Relaxed surfaces of CuNb3O8 (P21/c)

Miller indices refer to the conventional cell with roughly a = 7.5 Å, b = 5.1 Å, c = 15.4 Å, beta = 107.1°. A slab's termination, or an adsorbate's site, needn't be the most stable one. Unless it was free, the lattice is the bulk crystal's, which may come from another functional.

A (001) slab with CO added as an adsorbate (1 C, 4 Cu, 12 Nb and 33 O atoms), relaxed in r2SCAN with the first 38 atoms held:
50
Lattice="5.0468 0 0 0 7.5228 0 0 0 30.529" pbc="T T F"
O 1.839 6.993 6.057
O 4.638 0.897 7.382
Nb 1.231 7.372 7.59
O 2.076 1.721 8.01
O 0.196 5.764 8.092
Cu 1.099 3.207 8.708
O 4.213 3.384 8.817
Nb 3.738 1.527 8.901
O 2.849 6.921 8.862
Nb 3.855 5.328 9.287
O 0.283 0.626 9.895
O 2.08 4.445 9.885
O 2.886 1.585 10.803
O 4.652 5.447 10.904
Nb 1.29 0.626 11.498
O 0.373 2.824 11.725
Nb 1.357 4.463 11.669
O 2.004 6.462 11.724
O 2.917 3.898 12.523
O 4.704 0.422 12.582
Nb 3.784 2.118 12.858
Cu 3.83 6.108 12.932
O 2.127 1.329 13.289
O 0.551 5.063 13.474
O 4.495 2.46 14.555
O 2.92 6.194 14.74
Cu 1.217 1.415 15.097
Nb 1.262 5.405 15.171
O 0.343 7.101 15.447
O 2.13 3.625 15.506
O 3.042 1.061 16.305
O 4.674 4.698 16.304
Nb 3.689 3.06 16.36
Nb 3.757 6.897 16.531
O 0.395 2.076 17.125
O 2.161 5.938 17.226
O 2.967 3.078 18.144
O 4.763 6.897 18.134
Nb 1.213 2.163 18.729
O 2.211 0.596 19.134
Nb 1.277 5.883 19.085
O 0.678 4.093 19.211
O 4.852 1.679 19.905
O 2.935 5.748 19.908
Cu 3.739 3.562 19.985
Nb 3.81 0.028 20.375
O 0.404 6.545 20.622
C 3.169 3.574 21.703
O 3.208 0.42 21.919
O 2.825 3.64 22.776

A (001) slab with H2O added as an adsorbate (4 Cu, 2 H, 12 Nb and 33 O atoms), relaxed in r2SCAN with the first 38 atoms held:
51
Lattice="5.0468 0 0 0 7.5228 0 0 0 30.529" pbc="T T F"
O 1.839 6.993 6.057
O 4.638 0.897 7.382
Nb 1.231 7.372 7.59
O 2.076 1.721 8.01
O 0.196 5.764 8.092
Cu 1.099 3.207 8.708
O 4.213 3.384 8.817
Nb 3.738 1.527 8.901
O 2.849 6.921 8.862
Nb 3.855 5.328 9.287
O 0.283 0.626 9.895
O 2.08 4.445 9.885
O 2.886 1.585 10.803
O 4.652 5.447 10.904
Nb 1.29 0.626 11.498
O 0.373 2.824 11.725
Nb 1.357 4.463 11.669
O 2.004 6.462 11.724
O 2.917 3.898 12.523
O 4.704 0.422 12.582
Nb 3.784 2.118 12.858
Cu 3.83 6.108 12.932
O 2.127 1.329 13.289
O 0.551 5.063 13.474
O 4.495 2.46 14.555
O 2.92 6.194 14.74
Cu 1.217 1.415 15.097
Nb 1.262 5.405 15.171
O 0.343 7.101 15.447
O 2.13 3.625 15.506
O 3.042 1.061 16.305
O 4.674 4.698 16.304
Nb 3.689 3.06 16.36
Nb 3.757 6.897 16.531
O 0.395 2.076 17.125
O 2.161 5.938 17.226
O 2.967 3.078 18.144
O 4.763 6.897 18.134
Nb 1.226 2.191 18.755
O 2.195 0.556 19.117
O 0.714 4.169 19.13
Nb 1.294 5.967 19.079
Cu 3.841 4.164 19.542
O 4.812 1.711 19.876
O 2.926 5.78 20.038
Nb 3.821 0.101 20.368
O 0.377 6.589 20.643
O 2.202 2.845 20.89
H 1.593 3.392 21.397
H 2.494 2.095 21.476
O 3.18 0.61 21.894

A (001) slab (4 Cu, 12 Nb and 32 O atoms), relaxed in HSE06+D4 with the first 38 atoms held:
48
Lattice="5.0468 0 0 0 7.5228 0 0 0 30.529" pbc="T T F"
O 1.839 6.993 6.057
O 4.638 0.897 7.382
Nb 1.231 7.372 7.59
O 2.076 1.721 8.01
O 0.196 5.764 8.092
Cu 1.099 3.207 8.708
O 4.213 3.384 8.817
Nb 3.738 1.527 8.901
O 2.849 6.921 8.862
Nb 3.855 5.328 9.287
O 0.283 0.626 9.895
O 2.08 4.445 9.885
O 2.886 1.585 10.803
O 4.652 5.447 10.904
Nb 1.29 0.626 11.498
O 0.373 2.824 11.725
Nb 1.357 4.463 11.669
O 2.004 6.462 11.724
O 2.917 3.898 12.523
O 4.704 0.422 12.582
Nb 3.784 2.118 12.858
Cu 3.83 6.108 12.932
O 2.127 1.329 13.289
O 0.551 5.063 13.474
O 4.495 2.46 14.555
O 2.92 6.194 14.74
Cu 1.217 1.415 15.097
Nb 1.262 5.405 15.171
O 0.343 7.101 15.447
O 2.13 3.625 15.506
O 3.042 1.061 16.305
O 4.674 4.698 16.304
Nb 3.689 3.06 16.36
Nb 3.757 6.897 16.531
O 0.395 2.076 17.125
O 2.161 5.938 17.226
O 2.967 3.078 18.144
O 4.763 6.897 18.134
Nb 1.2 2.209 18.716
O 2.199 0.628 19.139
Nb 1.305 5.996 19.116
O 0.857 4.153 19.186
Cu 3.942 4.314 19.371
O 4.87 1.768 19.896
O 2.946 5.852 20
Nb 3.817 0.177 20.387
O 0.394 6.634 20.604
O 3.222 0.573 21.906

A (001) slab with CO added as an adsorbate (1 C, 4 Cu, 12 Nb and 33 O atoms), relaxed in HSE06+D4 with the first 38 atoms held:
50
Lattice="5.0468 0 0 0 7.5228 0 0 0 30.529" pbc="T T F"
O 1.839 6.993 6.057
O 4.638 0.897 7.382
Nb 1.231 7.372 7.59
O 2.076 1.721 8.01
O 0.196 5.764 8.092
Cu 1.099 3.207 8.708
O 4.213 3.384 8.817
Nb 3.738 1.527 8.901
O 2.849 6.921 8.862
Nb 3.855 5.328 9.287
O 0.283 0.626 9.895
O 2.08 4.445 9.885
O 2.886 1.585 10.803
O 4.652 5.447 10.904
Nb 1.29 0.626 11.498
O 0.373 2.824 11.725
Nb 1.357 4.463 11.669
O 2.004 6.462 11.724
O 2.917 3.898 12.523
O 4.704 0.422 12.582
Nb 3.784 2.118 12.858
Cu 3.83 6.108 12.932
O 2.127 1.329 13.289
O 0.551 5.063 13.474
O 4.495 2.46 14.555
O 2.92 6.194 14.74
Cu 1.217 1.415 15.097
Nb 1.262 5.405 15.171
O 0.343 7.101 15.447
O 2.13 3.625 15.506
O 3.042 1.061 16.305
O 4.674 4.698 16.304
Nb 3.689 3.06 16.36
Nb 3.757 6.897 16.531
O 0.395 2.076 17.125
O 2.161 5.938 17.226
O 2.967 3.078 18.144
O 4.763 6.897 18.134
Nb 1.217 2.176 18.706
O 2.216 0.625 19.113
Nb 1.276 5.89 19.076
O 0.724 4.101 19.191
O 4.878 1.687 19.881
O 2.912 5.802 19.901
Cu 3.76 3.591 19.99
Nb 3.815 0.059 20.336
O 0.384 6.547 20.586
C 3.169 3.62 21.732
O 3.227 0.462 21.867
O 2.821 3.703 22.794

A (001) slab with H2O added as an adsorbate (4 Cu, 2 H, 12 Nb and 33 O atoms), relaxed in HSE06+D4 with the first 38 atoms held:
51
Lattice="5.0468 0 0 0 7.5228 0 0 0 30.529" pbc="T T F"
O 1.839 6.993 6.057
O 4.638 0.897 7.382
Nb 1.231 7.372 7.59
O 2.076 1.721 8.01
O 0.196 5.764 8.092
Cu 1.099 3.207 8.708
O 4.213 3.384 8.817
Nb 3.738 1.527 8.901
O 2.849 6.921 8.862
Nb 3.855 5.328 9.287
O 0.283 0.626 9.895
O 2.08 4.445 9.885
O 2.886 1.585 10.803
O 4.652 5.447 10.904
Nb 1.29 0.626 11.498
O 0.373 2.824 11.725
Nb 1.357 4.463 11.669
O 2.004 6.462 11.724
O 2.917 3.898 12.523
O 4.704 0.422 12.582
Nb 3.784 2.118 12.858
Cu 3.83 6.108 12.932
O 2.127 1.329 13.289
O 0.551 5.063 13.474
O 4.495 2.46 14.555
O 2.92 6.194 14.74
Cu 1.217 1.415 15.097
Nb 1.262 5.405 15.171
O 0.343 7.101 15.447
O 2.13 3.625 15.506
O 3.042 1.061 16.305
O 4.674 4.698 16.304
Nb 3.689 3.06 16.36
Nb 3.757 6.897 16.531
O 0.395 2.076 17.125
O 2.161 5.938 17.226
O 2.967 3.078 18.144
O 4.763 6.897 18.134
Nb 1.229 2.201 18.734
O 2.193 0.576 19.087
O 0.752 4.183 19.093
Nb 1.29 5.972 19.067
Cu 3.857 4.202 19.531
O 4.82 1.707 19.825
O 2.903 5.826 20.013
Nb 3.823 0.119 20.321
O 0.364 6.598 20.602
O 2.147 2.823 20.879
H 1.532 3.354 21.39
H 2.453 2.074 21.452
O 3.197 0.626 21.837
